Relaxed point defects in NaLi5Ga7AlSb2Te12 (P1)

Each is one defect in a periodic cell, named by the atoms that it adds and removes. Nearby atoms may have rearranged, and its site needn't be the most stable one. Unless it was free, the lattice is the bulk crystal's, which may come from another functional.

One interstitial Ga atom (Al2Ga15Li10Na2Sb4Te24, charge +1), relaxed in r2SCAN:
57
Lattice="0.035 -7.1296 9.1484 6.8765 -9.4032 -0.005 12.8625 9.395 0.0017" pbc="T T T"
Ga 9.99 0.093 0.04
Ga 7.007 -9.266 0.118
Ga 12.925 4.369 0.085
Te 5.957 3.067 0.382
Te 15.811 3.112 0.353
Li 5.987 -1.856 0.581
Li 15.845 -1.886 0.671
Sb 8.977 -7.873 1.227
Sb 11.966 1.485 1.184
Na 11.895 -3.714 1.294
Na 2.298 -3.518 1.423
Te 8.014 -0.426 1.701
Te 17.872 -0.41 1.749
Ga 7.766 -5.565 2.023
Ga 10.712 3.786 2.088
Te 13.997 -2.166 2.644
Li 6.96 1.896 2.605
Li 16.811 1.94 2.617
Te 4.339 -2.014 2.726
Te 12.681 5.293 3.138
Te 9.658 -4.128 3.168
Ga 12.888 0.1 3.328
Ga 9.919 -9.233 3.37
Ga 5.919 -11.07 3.85
Te 5.847 -5.87 3.797
Te 15.678 -5.853 3.847
Ga 8.86 -1.718 3.809
Te 11.815 -7.723 4.433
Te 14.774 1.579 4.422
Ga 5.163 -3.506 4.745
Ga 15.032 -3.445 4.691
Te 10.789 -0.255 4.897
Te 7.879 -9.72 4.992
Li 1.025 -5.393 5.269
Li 10.867 -5.341 5.288
Sb 7.059 -2.018 5.816
Sb 16.937 -2.012 5.81
Li 6.908 -7.278 5.888
Li 9.956 2.168 5.886
Te 3.105 -3.968 6.331
Te 13.022 -3.987 6.354
Al 12.729 -9.064 6.49
Al 15.732 0.335 6.522
Li 11.726 -1.553 7.01
Te 8.95 -5.843 7.099
Te 18.848 -5.846 7.138
Li 8.867 -11.034 7.172
Te 14.773 -7.81 7.596
Te 4.802 -7.699 7.641
Ga 5.008 -12.913 7.841
Ga 7.943 -3.551 7.844
Te 10.783 -9.355 8.199
Te 13.73 0.037 8.219
Ga 13.929 -5.487 8.372
Ga 3.985 -5.309 8.4
Te 6.862 -11.471 9.026
Te 9.826 -2.103 9.054

One interstitial Ga atom (Al2Ga15Li10Na2Sb4Te24, charge +2, atomic moments summing to 0.6 μB), relaxed in r2SCAN:
57
Lattice="0.035 -7.1296 9.1484 6.8765 -9.4032 -0.005 12.8625 9.395 0.0017" pbc="T T T"
Ga 10.013 0.219 0.07
Te 15.899 3.118 0.297
Te 5.86 3.333 0.36
Li 5.944 -1.856 0.489
Li 15.83 -1.826 0.61
Ga 11.746 -3.464 1.02
Sb 8.955 -7.878 1.118
Sb 12.001 1.583 1.14
Na 2.104 -3.661 1.272
Te 8.053 -0.517 1.652
Te 17.897 -0.398 1.678
Ga 7.821 -5.547 1.848
Ga 10.836 3.912 1.94
Li 4.082 -7.413 2.524
Te 13.911 -2.218 2.543
Li 7.016 1.777 2.519
Te 4.225 -2.084 2.569
Te 9.8 -4.079 3.012
Te 12.706 5.304 3.136
Ga 9.886 -9.275 3.239
Ga 12.86 0.139 3.25
Na 12.811 -5.041 3.37
Te 5.982 -5.789 3.707
Te 8.916 3.56 3.731
Ga 18.805 -1.674 3.764
Ga 8.971 -1.646 3.824
Te 14.856 1.517 4.266
Te 11.778 -7.762 4.381
Ga 5.18 -3.446 4.611
Ga 15.129 -3.425 4.684
Te 7.883 -9.677 4.903
Te 10.891 -0.267 4.951
Li 1.087 -5.466 5.153
Li 10.736 -5.385 5.439
Sb 7.084 -1.991 5.741
Li 6.914 -7.259 5.783
Sb 16.997 -1.93 5.766
Li 9.963 2.181 5.853
Te 3.136 -3.956 6.206
Te 13.029 -3.938 6.288
Al 12.844 -9.01 6.434
Al 15.743 0.403 6.471
Li 8.851 -11.071 7.018
Te 18.893 -5.821 7.015
Li 11.912 -1.584 7.104
Te 8.785 -5.774 7.2
Te 14.753 -7.672 7.596
Te 4.853 -7.61 7.554
Ga 17.895 -3.523 7.757
Ga 7.995 -3.362 7.86
Te 10.722 -9.256 8.034
Te 13.801 0.063 8.169
Ga 3.944 -5.259 8.318
Ga 13.941 -5.288 8.352
Te 6.905 -11.429 8.898
Te 9.918 -1.983 8.968
Ga 7.027 -16.423 9.127

One interstitial Al atom (Al3Ga14Li10Na2Sb4Te24, charge +3), relaxed in r2SCAN:
57
Lattice="0.035 -7.1296 9.1484 6.8765 -9.4032 -0.005 12.8625 9.395 0.0017" pbc="T T T"
Ga 6.975 -9.337 0.027
Ga 9.995 0.094 0.053
Te 15.847 3.095 0.383
Te 6.012 3.163 0.433
Li 15.805 -1.833 0.583
Li 6.042 -1.914 0.734
Sb 11.908 1.585 1.149
Sb 8.922 -7.963 1.233
Na 1.997 -3.712 1.301
Na 11.937 -3.627 1.441
Te 17.904 -0.484 1.713
Te 8.016 -0.401 1.728
Ga 8.002 -5.526 1.781
Ga 10.709 3.875 2.017
Li 4.161 -7.482 2.463
Te 4.09 -2.129 2.623
Li 6.962 1.902 2.632
Te 14.102 -2.053 2.69
Ga 12.587 -0.026 3.134
Te 9.62 -4.125 3.245
Te 12.649 5.235 3.168
Ga 9.898 -9.27 3.409
Te 15.683 -5.852 3.778
Ga 18.77 -1.758 3.819
Ga 8.854 -1.66 3.837
Te 5.975 -5.722 3.888
Te 11.797 -7.787 4.411
Te 14.973 1.542 4.368
Ga 14.982 -3.509 4.741
Ga 5.26 -3.244 4.656
Te 7.826 -9.737 4.969
Te 10.818 -0.322 5.01
Li 13.78 3.968 5.239
Li 10.917 -5.405 5.307
Al 3.942 -6.342 5.399
Sb 16.945 -2.079 5.795
Li 7.095 -7.29 5.922
Sb 7.104 -1.892 5.883
Li 9.883 2.157 5.853
Te 3.178 -3.999 6.332
Te 12.969 -3.958 6.359
Al 15.687 0.181 6.544
Al 12.723 -8.966 6.56
Te 18.823 -5.883 7.099
Te 8.978 -5.803 7.132
Li 8.795 -10.891 7.187
Li 11.824 -1.659 7.171
Te 14.712 -7.656 7.633
Te 4.776 -7.623 7.572
Ga 17.81 -3.597 7.826
Ga 8.006 -3.494 7.87
Te 13.734 0.012 8.204
Te 10.79 -9.376 8.259
Ga 13.89 -5.302 8.4
Ga 4.015 -5.196 8.623
Te 6.818 -11.49 8.976
Te 9.842 -2.024 9.027

One interstitial Al atom (Al3Ga14Li10Na2Sb4Te24, charge +2, atomic moments summing to 0.5 μB), relaxed in r2SCAN:
57
Lattice="0.035 -7.1296 9.1484 6.8765 -9.4032 -0.005 12.8625 9.395 0.0017" pbc="T T T"
Ga 9.99 0.106 0.047
Ga 7.007 -9.297 0.053
Te 6.023 3.139 0.426
Te 15.841 3.08 0.383
Li 15.821 -1.841 0.578
Li 6.032 -1.899 0.728
Sb 8.934 -7.891 1.249
Sb 11.918 1.544 1.173
Na 2.001 -3.718 1.296
Na 11.995 -3.622 1.362
Te 17.911 -0.482 1.713
Te 8.027 -0.407 1.737
Ga 7.961 -5.471 1.879
Ga 10.722 3.842 1.999
Li 16.933 1.875 2.506
Te 4.094 -2.133 2.607
Li 6.966 1.9 2.633
Te 14.109 -2.079 2.67
Te 9.73 -4.08 3.203
Ga 12.71 0.04 3.249
Te 12.644 5.233 3.159
Ga 9.891 -9.273 3.375
Te 15.704 -5.875 3.781
Te 5.915 -5.798 3.779
Ga 18.771 -1.757 3.824
Ga 8.889 -1.673 3.845
Te 11.791 -7.788 4.402
Te 14.86 1.578 4.405
Ga 5.224 -3.318 4.636
Ga 14.984 -3.521 4.709
Te 7.844 -9.755 4.97
Te 10.813 -0.31 5.022
Li 10.906 -5.393 5.298
Li 13.785 4.033 5.276
Al 3.924 -6.319 5.464
Sb 16.929 -2.085 5.79
Sb 7.08 -1.933 5.84
Li 7.046 -7.3 5.873
Li 9.892 2.155 5.872
Te 12.973 -3.956 6.35
Te 3.164 -3.935 6.386
Al 12.721 -8.993 6.534
Al 15.685 0.19 6.535
Te 18.817 -5.866 7.12
Te 8.956 -5.818 7.107
Li 8.811 -10.894 7.202
Li 11.83 -1.643 7.17
Te 4.801 -7.689 7.609
Te 14.697 -7.667 7.625
Ga 17.825 -3.563 7.849
Ga 7.992 -3.506 7.843
Te 10.781 -9.359 8.236
Te 13.736 0.033 8.218
Ga 13.871 -5.304 8.401
Ga 4.019 -5.232 8.611
Te 6.841 -11.458 8.973
Te 9.838 -2.046 9.015

Te in place of one Na atom (Al2Ga14Li10NaSb4Te25, charge +1), loosely relaxed in r2SCAN:
56
Lattice="0.035 -7.1296 9.1484 6.8765 -9.4032 -0.005 12.8625 9.395 0.0017" pbc="T T T"
Ga 6.995 -9.275 0.082
Ga 9.952 0.192 0.188
Te 6.08 2.91 0.286
Te 15.806 3.088 0.385
Li 15.868 -1.898 0.52
Li 5.924 -1.873 0.629
Te 12.645 -3.611 0.766
Sb 11.957 1.565 1.227
Sb 8.925 -7.867 1.258
Na 2.033 -3.676 1.319
Te 17.889 -0.446 1.743
Te 7.934 -0.375 1.761
Ga 7.77 -5.517 2.039
Ga 10.789 3.882 2.032
Li 16.843 1.906 2.599
Te 4.152 -2.163 2.671
Te 14.22 -1.961 2.72
Li 6.944 1.962 2.727
Te 9.7 -4.035 2.995
Te 12.668 5.288 3.212
Ga 9.868 -9.322 3.346
Ga 12.796 0.2 3.386
Te 5.87 -5.877 3.819
Te 15.732 -5.842 3.79
Ga 8.851 -1.732 3.829
Ga 18.751 -1.702 3.872
Te 11.76 -7.836 4.439
Te 14.787 1.603 4.408
Ga 5.146 -3.509 4.709
Ga 15.014 -3.513 4.776
Te 7.845 -9.718 5.016
Te 10.782 -0.313 4.987
Li 10.868 -5.345 5.115
Li 0.999 -5.391 5.306
Sb 7.049 -2.037 5.815
Sb 16.9 -1.984 5.835
Li 6.918 -7.274 5.905
Li 9.913 2.158 5.89
Te 3.103 -3.96 6.341
Te 12.935 -3.969 6.312
Al 12.776 -9.056 6.523
Al 15.698 0.372 6.542
Te 9.055 -5.933 7.073
Te 18.809 -5.833 7.135
Li 11.88 -1.596 7.134
Li 8.787 -11.097 7.187
Te 14.69 -7.658 7.629
Te 4.812 -7.674 7.651
Ga 8.096 -3.587 7.753
Ga 17.81 -3.526 7.861
Te 10.743 -9.325 8.231
Te 13.747 0.068 8.232
Ga 3.872 -5.338 8.407
Ga 13.852 -5.283 8.388
Te 6.813 -11.476 9.032
Te 9.901 -2.111 8.986

Te in place of one Na atom (Al2Ga14Li10NaSb4Te25, charge +3), relaxed in r2SCAN:
56
Lattice="0.035 -7.1296 9.1484 6.8765 -9.4032 -0.005 12.8625 9.395 0.0017" pbc="T T T"
Ga 6.954 -9.322 0.044
Ga 9.994 0.282 0.199
Te 5.982 3.034 0.31
Te 15.89 3.083 0.384
Li 5.925 -1.86 0.592
Li 15.868 -1.846 0.612
Sb 8.945 -7.938 1.186
Sb 12.003 1.61 1.223
Na 2.045 -3.7 1.301
Te 11.827 -3.685 1.27
Te 7.989 -0.409 1.731
Ga 7.726 -5.635 1.802
Te 17.884 -0.421 1.769
Ga 10.804 3.909 2.058
Li 4.093 -7.433 2.608
Te 4.169 -2.143 2.623
Te 14.023 -2.125 2.685
Li 6.929 1.928 2.711
Te 9.627 -4.097 3.159
Te 12.693 5.288 3.211
Ga 9.858 -9.337 3.343
Ga 12.819 0.206 3.342
Te 6.031 -5.813 3.795
Te 8.86 3.513 3.78
Ga 18.768 -1.715 3.853
Ga 8.919 -1.542 3.872
Te 14.848 1.518 4.339
Te 11.731 -7.834 4.469
Ga 5.16 -3.475 4.644
Ga 15.022 -3.585 4.778
Te 7.846 -9.709 4.993
Te 10.883 -0.297 5.034
Li 1.049 -5.466 5.232
Li 10.907 -5.422 5.354
Sb 7.066 -2.025 5.788
Sb 16.894 -1.999 5.787
Li 6.924 -7.294 5.889
Li 9.946 2.175 5.903
Te 3.125 -3.974 6.252
Te 12.977 -3.996 6.366
Al 12.868 -9.034 6.493
Al 15.692 0.346 6.529
Li 8.829 -11.106 7.098
Te 18.868 -5.844 7.085
Te 8.898 -5.835 7.193
Li 11.91 -1.644 7.179
Te 4.823 -7.682 7.603
Te 14.747 -7.684 7.663
Ga 17.824 -3.559 7.786
Ga 8.094 -3.411 7.831
Te 10.724 -9.24 8.147
Te 13.75 0.042 8.221
Ga 3.865 -5.355 8.32
Ga 13.936 -5.295 8.42
Te 6.835 -11.435 8.922
Te 9.917 -2.02 9.04

Te in place of one Na atom (Al2Ga14Li10NaSb4Te25, charge -1), loosely relaxed in r2SCAN:
56
Lattice="0.035 -7.1296 9.1484 6.8765 -9.4032 -0.005 12.8625 9.395 0.0017" pbc="T T T"
Ga 9.988 0.09 -0.002
Ga 7.007 -9.324 0.095
Te 15.816 3.028 0.411
Te 5.779 3.43 0.364
Li 15.379 -1.988 0.498
Li 5.979 -1.902 0.662
Sb 8.963 -7.919 1.198
Te 12.651 -2.302 1.204
Sb 11.956 1.461 1.201
Na 1.999 -3.745 1.337
Te 17.844 -0.533 1.667
Te 8.024 -0.405 1.699
Ga 10.759 3.818 1.943
Ga 7.838 -5.598 2.083
Li 6.852 2.003 2.427
Te 4.137 -2.201 2.646
Li 16.853 1.836 2.635
Te 9.824 -4.126 2.886
Te 14.645 -1.826 3.169
Te 12.609 5.239 3.2
Ga 9.859 -9.338 3.3
Ga 12.888 0.165 3.387
Ga 8.939 -1.814 3.742
Te 8.839 3.442 3.728
Te 5.88 -5.907 3.814
Ga 18.701 -1.74 3.851
Te 11.752 -7.809 4.33
Te 14.8 1.754 4.49
Ga 5.149 -3.522 4.701
Ga 15.088 -3.705 4.931
Te 7.832 -9.767 4.973
Te 10.858 -0.415 4.961
Li 10.779 -5.365 5.157
Li 0.976 -5.295 5.339
Sb 7.081 -2.042 5.739
Li 10.031 2.098 5.757
Li 6.936 -7.304 5.906
Sb 16.943 -2.056 5.93
Te 3.138 -4.018 6.337
Al 12.769 -9.056 6.394
Te 12.932 -4.058 6.372
Al 15.744 0.384 6.532
Li 8.802 -11.145 7.146
Te 8.888 -5.766 7.118
Te 18.814 -5.851 7.152
Li 11.878 -1.662 7.166
Te 14.766 -7.67 7.416
Te 4.874 -7.717 7.677
Ga 7.884 -3.46 7.905
Ga 5.017 -12.934 7.956
Te 10.727 -9.366 8.057
Te 13.779 0.023 8.214
Ga 13.877 -5.404 8.412
Ga 4.07 -5.308 8.446
Te 9.835 -2.035 8.986
Te 6.892 -11.511 9.089

Te in place of one Na atom (Al2Ga14Li10NaSb4Te25, charge -3, atomic moments summing to 1.2 μB), loosely relaxed in r2SCAN:
56
Lattice="0.035 -7.1296 9.1484 6.8765 -9.4032 -0.005 12.8625 9.395 0.0017" pbc="T T T"
Ga 9.975 0.023 0.043
Te 15.783 3.045 0.284
Te 5.903 3.343 0.461
Li 5.937 -2.002 0.689
Li 15.54 -1.968 0.73
Sb 11.85 1.553 1.148
Na 14.841 5.714 1.131
Sb 8.993 -7.9 1.174
Te 17.947 -0.536 1.56
Te 7.963 -0.498 1.708
Ga 10.682 3.817 1.848
Ga 7.767 -5.574 1.999
Te 13.549 -3.181 2.337
Li 16.975 1.876 2.432
Li 6.887 1.868 2.546
Te 4.065 -2.256 2.666
Te 9.77 -4.125 2.906
Te 12.616 5.226 3.045
Te 14.529 -0.685 3.086
Ga 9.808 -9.374 3.276
Ga 12.624 1.002 3.721
Te 5.855 -5.851 3.809
Ga 8.833 -1.86 3.809
Ga 18.696 -1.773 3.761
Te 8.983 3.173 3.768
Te 11.708 -7.9 4.426
Ga 14.894 -3.879 4.464
Te 15.228 2.13 4.502
Ga 4.978 -3.561 4.796
Te 7.793 -9.806 4.959
Te 10.705 -0.492 5.016
Li 10.731 -5.421 5.149
Li 0.932 -5.158 5.317
Sb 16.711 -2.115 5.571
Li 6.896 -7.326 5.84
Sb 6.957 -2.106 5.776
Li 9.94 1.916 5.971
Te 12.914 -4.139 6.257
Al 3.015 -8.979 6.352
Al 12.672 -9.144 6.549
Te 3.026 -3.888 6.524
Te 8.864 -5.856 7.124
Te 18.778 -5.895 7.056
Li 11.904 -1.756 7.069
Li 8.863 -10.891 7.279
Te 14.646 -7.756 7.624
Te 4.964 -7.84 7.668
Ga 17.746 -3.531 7.669
Ga 7.891 -3.514 7.886
Te 13.819 0.052 7.943
Te 10.893 -9.463 8.436
Ga 13.772 -5.379 8.385
Ga 4.131 -5.379 8.47
Te 6.76 -11.551 8.947
Te 9.837 -2.016 8.899
Ga 0.265 -7.057 9.117

Te in place of one Na atom (Al2Ga14Li10NaSb4Te25, charge +2, atomic moments summing to 0.6 μB), loosely relaxed in r2SCAN:
56
Lattice="0.035 -7.1296 9.1484 6.8765 -9.4032 -0.005 12.8625 9.395 0.0017" pbc="T T T"
Ga 6.965 -9.296 0.066
Ga 9.974 0.246 0.161
Te 6.008 2.925 0.306
Te 15.86 3.075 0.404
Li 5.921 -1.866 0.612
Li 15.848 -1.847 0.632
Te 12.328 -3.622 0.906
Sb 8.934 -7.906 1.208
Sb 11.966 1.589 1.237
Na 2.02 -3.7 1.295
Te 7.979 -0.414 1.728
Te 17.882 -0.418 1.767
Ga 7.812 -5.548 1.896
Ga 10.768 3.892 2.058
Li 4.063 -7.441 2.632
Te 4.145 -2.166 2.631
Li 6.972 1.921 2.708
Te 14.091 -2.035 2.76
Te 9.751 -4.077 3.076
Te 12.664 5.289 3.204
Ga 9.861 -9.332 3.33
Ga 12.796 0.224 3.392
Te 15.723 -5.868 3.816
Te 6.009 -5.827 3.791
Ga 8.919 -1.658 3.832
Ga 18.753 -1.707 3.865
Te 11.761 -7.834 4.41
Te 14.814 1.583 4.383
Ga 5.163 -3.491 4.656
Ga 15.014 -3.547 4.813
Te 7.848 -9.715 4.995
Te 10.818 -0.295 5.034
Li 10.936 -5.391 5.237
Li 1.013 -5.414 5.267
Sb 7.061 -2.032 5.784
Sb 16.899 -1.989 5.824
Li 6.924 -7.288 5.895
Li 9.905 2.165 5.936
Te 3.128 -3.984 6.28
Te 12.955 -3.97 6.382
Al 12.811 -9.036 6.474
Al 15.683 0.356 6.534
Li 8.805 -11.126 7.113
Te 8.98 -5.866 7.103
Te 18.833 -5.834 7.112
Li 11.848 -1.617 7.195
Te 4.819 -7.699 7.617
Te 14.69 -7.691 7.68
Ga 8.057 -3.51 7.796
Ga 17.82 -3.539 7.837
Te 10.7 -9.27 8.125
Te 13.734 0.059 8.226
Ga 3.86 -5.377 8.348
Ga 13.893 -5.292 8.433
Te 6.839 -11.445 8.968
Te 9.84 -2.054 9.047

Te in place of one Na atom (Al2Ga14Li10NaSb4Te25, charge -2, atomic moments summing to 0.6 μB), relaxed in r2SCAN:
56
Lattice="0.035 -7.1296 9.1484 6.8765 -9.4032 -0.005 12.8625 9.395 0.0017" pbc="T T T"
Ga 9.968 0.004 0.031
Ga 0.207 0.123 0.025
Te 15.784 3.054 0.336
Te 5.93 3.278 0.458
Li 5.904 -1.95 0.584
Li 15.616 -2.008 0.614
Sb 11.838 1.599 1.102
Sb 8.996 -7.866 1.193
Na 2.019 -3.689 1.223
Te 17.917 -0.436 1.609
Te 7.96 -0.493 1.687
Ga 10.71 3.856 1.923
Ga 7.736 -5.561 2.004
Te 13.568 -3.388 2.255
Te 4.13 -2.203 2.646
Li 6.911 1.861 2.577
Li 16.743 1.878 2.591
Te 9.755 -4.12 2.934
Te 14.612 -0.921 2.932
Te 12.596 5.308 3.08
Ga 9.82 -9.348 3.299
Ga 12.677 0.638 3.413
Te 5.798 -5.884 3.809
Ga 8.879 -1.812 3.773
Ga 18.655 -1.697 3.799
Te 9.027 3.117 3.796
Te 11.723 -7.879 4.442
Ga 14.9 -3.945 4.473
Te 14.719 2.074 4.522
Ga 5.096 -3.523 4.732
Te 7.805 -9.799 4.983
Te 10.825 -0.41 4.973
Li 10.737 -5.415 5.165
Li 0.923 -4.957 5.383
Sb 16.667 -2.115 5.605
Li 6.891 -7.331 5.836
Sb 7.051 -2.069 5.786
Li 10.009 1.966 6.026
Te 12.919 -4.148 6.277
Al 15.679 0.394 6.356
Te 3.147 -3.865 6.455
Al 12.691 -9.124 6.552
Te 8.87 -5.877 7.121
Te 18.803 -5.83 7.096
Li 11.957 -1.744 7.062
Li 8.91 -10.918 7.278
Te 4.828 -7.825 7.549
Te 14.676 -7.738 7.603
Ga 17.739 -3.496 7.719
Ga 7.93 -3.528 7.901
Te 13.762 0.046 8.097
Ga 4.112 -5.375 8.442
Ga 13.83 -5.366 8.387
Te 10.932 -9.469 8.457
Te 9.9 -2.063 8.903
Te 6.781 -11.523 8.952

Te in place of one Li atom (Al2Ga14Li9Na2Sb4Te25, charge +1), loosely relaxed in r2SCAN:
56
Lattice="0.035 -7.1296 9.1484 6.8765 -9.4032 -0.005 12.8625 9.395 0.0017" pbc="T T T"
Ga 10.024 0.079 0.04
Ga 7.061 -9.253 0.099
Te 5.991 3.06 0.387
Te 15.874 3.161 0.452
Li 5.941 -1.873 0.608
Li 15.96 -1.882 0.657
Sb 9.002 -7.875 1.225
Sb 11.942 1.574 1.172
Na 11.966 -3.715 1.357
Na 2.023 -3.645 1.453
Te 8.057 -0.504 1.697
Te 17.95 -0.436 1.781
Ga 10.86 3.942 1.914
Ga 7.787 -5.598 2.016
Li 4.009 -7.504 2.635
Te 14.073 -2.096 2.646
Li 6.907 1.732 2.614
Te 4.201 -2.115 2.666
Te 9.706 -4.221 3.185
Ga 13.012 0.228 3.233
Ga 9.889 -9.288 3.345
Te 15.447 -5.508 3.316
Te 12.639 5.245 3.301
Te 5.876 -5.862 3.803
Ga 8.867 -1.846 3.781
Ga 5.936 -11.084 3.892
Te 11.791 -7.792 4.43
Te 14.839 1.636 4.454
Ga 5.146 -3.489 4.706
Ga 15.044 -3.295 4.796
Te 10.95 -0.478 4.816
Te 7.89 -9.717 5.02
Te 9.139 1.77 5.247
Li 10.926 -5.393 5.319
Li 0.968 -5.43 5.429
Sb 7.071 -2.02 5.811
Li 6.939 -7.27 5.878
Sb 16.998 -1.97 5.899
Te 3.115 -3.969 6.334
Te 12.994 -3.896 6.334
Al 12.691 -9.085 6.507
Al 2.899 -9.021 6.577
Te 8.98 -5.853 7.113
Li 8.875 -11.052 7.181
Te 18.759 -5.899 7.219
Li 11.956 -1.51 7.188
Te 4.864 -7.662 7.641
Te 14.55 -7.644 7.788
Ga 7.979 -3.546 7.849
Ga 5.05 -12.941 7.912
Te 10.786 -9.395 8.253
Te 13.826 0.068 8.289
Ga 4.013 -5.29 8.402
Ga 13.887 -5.102 8.462
Te 9.91 -2.049 8.901
Te 6.903 -11.462 9.048

Te in place of one Li atom (Al2Ga14Li9Na2Sb4Te25, charge +3), loosely relaxed in r2SCAN:
56
Lattice="0.035 -7.1296 9.1484 6.8765 -9.4032 -0.005 12.8625 9.395 0.0017" pbc="T T T"
Ga 7.034 -9.24 0.119
Te 15.823 3.161 0.4
Te 6.195 2.757 0.475
Li 5.76 -1.796 0.634
Li 15.862 -1.842 0.579
Sb 12.063 1.471 1.08
Sb 8.993 -7.828 1.186
Na 12.098 -4.005 1.273
Ga 10.89 3.796 1.544
Na 14.527 5.603 1.495
Te 17.867 -0.382 1.72
Te 8.027 -0.447 1.771
Ga 7.746 -5.559 2.017
Te 4.01 -2.312 2.594
Te 14.007 -2.144 2.563
Li 16.805 1.934 2.612
Te 9.729 -4.185 3.081
Ga 9.766 -9.455 3.154
Ga 12.907 0.123 3.29
Te 12.168 5.228 3.461
Te 5.859 -5.905 3.797
Ga 5.779 -10.907 3.905
Ga 8.925 -1.879 3.878
Te 9.496 3.833 3.876
Te 7.639 1.333 4.001
Te 14.738 1.629 4.4
Te 11.706 -7.907 4.518
Ga 5.08 -3.553 4.671
Ga 15.028 -3.241 4.704
Te 10.813 -0.284 4.868
Te 7.888 -9.755 4.991
Li 10.974 -5.306 5.203
Li 1.087 -5.356 5.346
Sb 6.991 -2.107 5.776
Li 6.896 -7.324 5.872
Sb 16.889 -1.855 5.917
Li 10.191 2.124 6.085
Te 13.028 -3.919 6.251
Te 3.148 -3.917 6.413
Al 15.628 0.455 6.581
Al 12.703 -9.183 6.67
Te 9.02 -5.922 6.982
Li 11.884 -1.548 7.065
Li 8.853 -11.022 7.207
Te 18.909 -5.684 7.221
Te 14.709 -7.647 7.505
Te 4.789 -7.665 7.604
Ga 7.917 -3.655 7.772
Ga 4.994 -12.781 7.932
Ga 13.961 -5.233 8.306
Te 13.7 0.081 8.29
Te 10.765 -9.421 8.393
Ga 4.088 -5.28 8.43
Te 9.783 -2.05 8.798
Te 6.881 -11.345 9.084
Ga 10.106 -6.976 9.1

Te in place of one Li atom (Al2Ga14Li9Na2Sb4Te25, charge -1), loosely relaxed in r2SCAN:
56
Lattice="0.035 -7.1296 9.1484 6.8765 -9.4032 -0.005 12.8625 9.395 0.0017" pbc="T T T"
Ga 6.975 -9.285 0.145
Ga 10.007 0.123 0.079
Te 5.985 3.091 0.431
Te 15.872 3.073 0.441
Li 5.952 -1.854 0.648
Sb 8.945 -7.871 1.198
Sb 11.965 1.548 1.239
Na 2.018 -3.711 1.343
Na 12.09 -3.638 1.473
Te 17.906 -0.653 1.737
Te 8.021 -0.42 1.757
Ga 7.814 -5.547 2.013
Ga 10.816 3.815 2.209
Te 14.372 -2.131 2.508
Te 4.144 -2.169 2.649
Li 16.92 1.728 2.585
Li 6.999 1.935 2.688
Te 9.699 -4.118 3.206
Ga 13.04 -0.006 3.198
Ga 9.84 -9.316 3.275
Te 12.733 5.241 3.307
Te 5.872 -5.891 3.745
Ga 5.955 -11.105 3.913
Te 15.774 -5.863 3.938
Ga 8.936 -1.69 3.868
Te 11.688 -7.822 4.346
Te 14.843 1.572 4.383
Ga 5.227 -3.481 4.705
Ga 15.002 -3.423 4.706
Te 10.966 -0.28 4.8
Te 7.907 -9.73 5.032
Li 10.966 -5.341 5.349
Li 1.074 -5.464 5.366
Li 6.908 -7.299 5.836
Sb 16.935 -2.002 5.849
Sb 7.093 -1.959 5.866
Li 10.026 1.954 6.11
Te 3.164 -3.977 6.342
Te 12.918 -3.602 6.341
Al 12.642 -9.042 6.478
Al 15.759 0.363 6.524
Te 14.295 -7.076 7.018
Te 8.941 -5.92 7.085
Li 8.946 -11.03 7.202
Te 18.837 -5.821 7.175
Li 11.737 -1.232 7.174
Te 4.863 -7.677 7.64
Ga 4.985 -12.892 7.877
Ga 7.972 -3.601 7.858
Te 15.76 -9.263 8.139
Te 13.819 0.097 8.247
Te 10.847 -9.369 8.336
Ga 4.015 -5.303 8.428
Ga 13.722 -4.943 8.459
Te 6.901 -11.444 9.021
Te 10.07 -2.425 8.975

Te in place of one Li atom (Al2Ga14Li9Na2Sb4Te25, charge -3), loosely relaxed in r2SCAN:
56
Lattice="0.035 -7.1296 9.1484 6.8765 -9.4032 -0.005 12.8625 9.395 0.0017" pbc="T T T"
Ga 6.942 -9.33 0.06
Te 15.76 3.034 0.428
Li 15.825 -1.929 0.592
Te 8.2 -1.497 0.657
Te 5.928 2.709 0.677
Na 11.999 -3.862 1.146
Sb 8.807 -7.863 1.23
Sb 11.878 1.448 1.16
Na 2.282 -3.627 1.398
Li 6.002 -0.095 1.37
Te 17.856 -0.485 1.789
Ga 7.649 -5.531 2.005
Ga 10.806 3.852 1.988
Li 4.005 -7.482 2.637
Te 14.01 -2.177 2.601
Te 4.236 -1.906 2.761
Te 9.688 -4.184 3.025
Te 12.737 5.29 3.173
Ga 12.886 0.087 3.284
Ga 9.785 -9.138 3.451
Te 7.53 0.426 3.598
Te 15.717 -5.749 3.719
Ga 8.879 -1.749 3.698
Ga 5.91 -11.121 3.934
Te 5.776 -5.776 3.875
Te 14.795 1.578 4.413
Te 11.395 -7.436 4.524
Ga 15.083 -3.418 4.67
Ga 5.169 -3.331 4.844
Te 10.999 -0.489 4.981
Te 7.777 -9.683 5.103
Li 1.082 -5.35 5.333
Li 10.772 -4.996 5.305
Li 9.911 2.006 5.64
Sb 16.915 -1.999 5.887
Al 13.15 -8.95 5.975
Li 6.832 -7.217 5.992
Sb 7.235 -2.173 5.974
Te 13.065 -3.979 6.34
Te 3.042 -3.74 6.448
Al 15.698 0.363 6.565
Te 8.988 -5.831 7.031
Te 18.785 -5.937 7.057
Li 11.883 -1.708 7.227
Li 8.873 -10.587 7.587
Te 14.888 -7.65 7.584
Te 4.693 -7.627 7.735
Te 11.348 -9.396 7.901
Ga 17.776 -3.655 7.901
Ga 7.809 -3.744 8.041
Te 13.763 -0.017 8.298
Ga 13.852 -5.4 8.41
Ga 3.87 -5.214 8.445
Ga 10.184 -7.254 8.923
Te 9.811 -2.154 9
Te 6.6 -11.462 9.067
